Relaxed structures from a DFT study of the gas-phase reaction Mo(CO)5 + Si(OH)2(OSiH3)2 → MoH(OSi(OH)(OSiH3)2)(CO)5; second reactant: a molecular model of a geminal silanol, surface modeled: silica

They can include metastable forms and fragments. Learned potentials proposed many of the starting structures.

A free molecule (5 C, 8 H, 1 Mo, 9 O and 3 Si atoms, singlet), relaxed in ωB97X-D3(BJ):
26
pbc="F F F"
Mo -0.605 -1.646 0.133
C 0.613 -2.276 -1.453
O 1.276 -2.599 -2.312
C -1.704 -0.742 1.679
O -2.313 -0.286 2.518
C -1.989 -1.226 -1.39
O -2.714 -0.977 -2.224
C -1.818 -3.148 0.511
O -2.548 -4.015 0.731
C 0.897 -1.787 1.593
O 1.704 -1.906 2.378
H -0.233 -3.293 0.388
O 0.079 0.258 -0.372
Si 0.621 1.504 0.45
O 0.57 1.144 2.06
H 0.867 1.824 2.672
O 2.163 1.859 0.03
Si 3.167 0.925 -0.872
H 2.732 0.876 -2.291
H 3.204 -0.468 -0.343
H 4.53 1.504 -0.792
O -0.288 2.836 0.17
Si -1.717 2.89 -0.636
H -2.665 1.876 -0.095
H -2.301 4.241 -0.447
H -1.529 2.631 -2.086

The reactants' complex (5 C, 8 H, 1 Mo, 9 O and 3 Si atoms, singlet), relaxed in ωB97X-D3(BJ):
26
pbc="F F F"
Mo -0.431 -0.954 -1.498
C -1.949 -1.916 -2.279
O -2.84 -2.484 -2.739
C 0.039 -2.632 -0.408
O 0.262 -3.591 0.171
C -0.939 0.692 -2.619
O -1.271 1.568 -3.272
C 0.703 -1.654 -3.064
O 1.264 -2.08 -3.964
C -1.726 -0.357 -0.036
O -2.525 -0.078 0.736
O 1.408 0.159 -0.595
H 2.273 -0.056 -0.958
Si 1.385 0.692 0.974
O 2.901 1.246 1.2
H 3.262 1.261 2.09
O 0.249 1.828 1.074
Si -0.345 3.056 0.142
H 0.494 3.205 -1.072
H -0.305 4.302 0.944
H -1.74 2.739 -0.237
O 1.049 -0.499 2
Si -0.071 -0.999 3.107
H -0.914 -2.057 2.508
H -0.905 0.152 3.527
H 0.671 -1.541 4.271
